Relaxed surfaces of CuNi3Al4 (Im-3m)

Miller indices refer to the conventional cell with roughly a = 5.8 Å. A slab's termination, or an adsorbate's site, needn't be the most stable one. Unless it was free, the lattice is the bulk crystal's, which may come from another functional.

A (110) slab (8 Al, 2 Cu and 6 Ni atoms), relaxed in r2SCAN with the first 8 atoms held:
16
Lattice="4.9937 0 0 -1.6646 4.7081 0 0 0 20.256" pbc="T T F"
Cu 0 0 5.786
Al 2.497 0 5.773
Al -0.832 2.354 5.773
Ni 1.665 2.354 5.95
Al 0.832 1.177 7.859
Ni 3.329 1.177 7.859
Ni 0 3.531 7.859
Al 2.497 3.531 7.859
Ni 0 0 9.838
Al 2.497 0 9.895
Al -0.832 2.354 9.895
Cu 1.665 2.354 9.957
Ni 3.325 1.18 11.813
Ni 0.004 3.528 11.813
Al 0.815 1.152 12.045
Al 2.515 3.556 12.045

A (110) slab with H added as an adsorbate (8 Al, 2 Cu, 1 H and 6 Ni atoms), relaxed in r2SCAN with the first 8 atoms held:
17
Lattice="4.9937 0 0 -1.6646 4.7081 0 0 0 20.256" pbc="T T F"
Cu 0 0 5.786
Al 2.497 0 5.773
Al -0.832 2.354 5.773
Ni 1.665 2.354 5.95
Al 0.832 1.177 7.859
Ni 3.329 1.177 7.859
Ni 0 3.531 7.859
Al 2.497 3.531 7.859
Al 0.838 4.705 9.846
Al -0.814 2.34 9.913
Ni -1.658 4.689 9.884
Cu 1.684 2.357 9.971
Ni 3.29 1.089 11.852
Ni 0.077 3.595 11.85
Al 0.776 1.184 12.005
Al 2.605 3.49 12.023
H 1.089 4.526 12.817

A (110) slab with H added as an adsorbate (8 Al, 2 Cu, 1 H and 6 Ni atoms), relaxed in r2SCAN with the first 8 atoms held:
17
Lattice="4.9937 0 0 -1.6646 4.7081 0 0 0 20.256" pbc="T T F"
Al 0.826 1.168 5.715
Al 2.503 3.54 5.715
Ni 3.332 1.175 5.942
Ni -0.003 3.533 5.942
Ni 0 0 7.859
Al 2.497 0 7.859
Al -0.832 2.354 7.859
Cu 1.665 2.354 7.859
Al 0.846 1.149 9.922
Ni 3.345 1.185 9.902
Ni 0.005 3.5 9.917
Al 2.514 3.542 9.871
Al 2.457 0.025 11.925
Ni 1.747 2.423 11.86
Al -0.739 2.286 11.96
Cu 3.303 4.629 12.019
H 2.799 3.144 12.895

A (110) slab with H added as an adsorbate (8 Al, 2 Cu, 1 H and 6 Ni atoms), relaxed in r2SCAN with the first 8 atoms held:
17
Lattice="4.9937 0 0 -1.6646 4.7081 0 0 0 20.256" pbc="T T F"
Cu 0 0 5.786
Al 2.497 0 5.773
Al -0.832 2.354 5.773
Ni 1.665 2.354 5.95
Al 0.832 1.177 7.859
Ni 3.329 1.177 7.859
Ni 0 3.531 7.859
Al 2.497 3.531 7.859
Ni 4.979 0.01 9.852
Al -0.832 2.375 9.887
Al 0.812 4.701 9.887
Cu 1.661 2.356 9.963
Ni 3.327 1.178 11.756
Ni 0 3.531 11.893
Al 0.819 1.151 12.025
Al 2.517 3.552 12.025
H -0.842 4.127 13.067

A (110) slab with CH3 added as an adsorbate (8 Al, 1 C, 2 Cu, 3 H and 6 Ni atoms), relaxed in r2SCAN with the first 8 atoms held:
20
Lattice="4.9937 0 0 -1.6646 4.7081 0 0 0 20.256" pbc="T T F"
Cu 0 0 5.786
Al 2.497 0 5.773
Al -0.832 2.354 5.773
Ni 1.665 2.354 5.95
Al 0.832 1.177 7.859
Ni 3.329 1.177 7.859
Ni 0 3.531 7.859
Al 2.497 3.531 7.859
Ni 0.08 0.002 9.877
Al -0.805 2.332 9.861
Cu 1.678 2.274 9.93
Al 0.903 4.657 9.927
Ni 3.452 1.179 11.883
Ni 0.043 3.408 11.889
Al 2.543 3.526 11.867
Al 0.97 1.055 12.013
C -0.187 1.898 13.598
H 3.824 1.512 13.916
H -0.151 2.962 13.894
H 0.55 1.393 14.236

A (110) slab with CH3 added as an adsorbate (8 Al, 1 C, 2 Cu, 3 H and 6 Ni atoms), relaxed in r2SCAN with the first 8 atoms held:
20
Lattice="4.9937 0 0 -1.6646 4.7081 0 0 0 20.256" pbc="T T F"
Cu 0 0 5.786
Al 2.497 0 5.773
Al -0.832 2.354 5.773
Ni 1.665 2.354 5.95
Al 0.832 1.177 7.859
Ni 3.329 1.177 7.859
Ni 0 3.531 7.859
Al 2.497 3.531 7.859
Ni 0.075 0.007 9.87
Cu 1.63 2.287 9.937
Al 4.154 2.319 9.877
Al 0.913 4.704 9.891
Ni 0.071 3.52 11.717
Ni 3.422 1.153 11.934
Al 2.549 3.494 11.875
Al 0.915 1.096 12.105
C -0.26 1.322 13.816
H 3.626 1.244 13.887
H -0.005 2.281 14.268
H 0.121 0.512 14.444

A (110) slab with CH3 added as an adsorbate (8 Al, 1 C, 2 Cu, 3 H and 6 Ni atoms), relaxed in r2SCAN with the first 8 atoms held:
20
Lattice="4.9937 0 0 -1.6646 4.7081 0 0 0 20.256" pbc="T T F"
Cu 0 0 5.786
Al 2.497 0 5.773
Al -0.832 2.354 5.773
Ni 1.665 2.354 5.95
Al 0.832 1.177 7.859
Ni 3.329 1.177 7.859
Ni 0 3.531 7.859
Al 2.497 3.531 7.859
Ni 0.037 0.052 9.87
Al 4.121 2.377 9.854
Al 0.866 4.678 9.857
Cu 1.603 2.267 9.995
Ni 3.336 1.184 11.727
Ni -0.003 3.534 11.727
Al 2.508 3.555 11.936
Al 0.83 1.18 12.327
C 0.816 1.089 14.334
H 1.173 0.117 14.681
H -0.195 1.247 14.715
H 1.468 1.863 14.746
